Relaxed surfaces of PtSiS (Pbca)

Miller indices refer to the conventional cell with roughly a = 5.8 Å, b = 5.7 Å, c = 11.8 Å. A slab's termination, or an adsorbate's site, needn't be the most stable one. Unless it was free, the lattice is the bulk crystal's, which may come from another functional.

A (001) slab (8 Pt, 8 S and 8 Si atoms), relaxed in r2SCAN:
24
Lattice="5.7672 0 0 0 5.7991 0 0 0 24.3682" pbc="T T F"
S 1.733 0.62 7.034
S 4.617 2.279 7.034
Pt 1.069 2.917 7.863
Pt 3.952 5.782 7.863
Si 3.355 3.502 8.345
Si 0.471 5.197 8.345
Si 3.281 0.63 10.014
Si 0.398 2.269 10.014
Pt 1.054 0.055 10.566
Pt 3.937 2.845 10.566
S 1.667 3.562 11.272
S 4.551 5.136 11.272
S 1.217 0.663 13.097
S 4.1 2.237 13.097
Pt 1.83 2.954 13.802
Pt 4.714 5.745 13.802
Si 5.369 3.53 14.355
Si 2.486 5.169 14.355
Si 5.296 0.603 16.023
Si 2.413 2.297 16.023
Pt 1.815 0.017 16.505
Pt 4.699 2.882 16.505
S 1.15 3.52 17.334
S 4.034 5.179 17.334
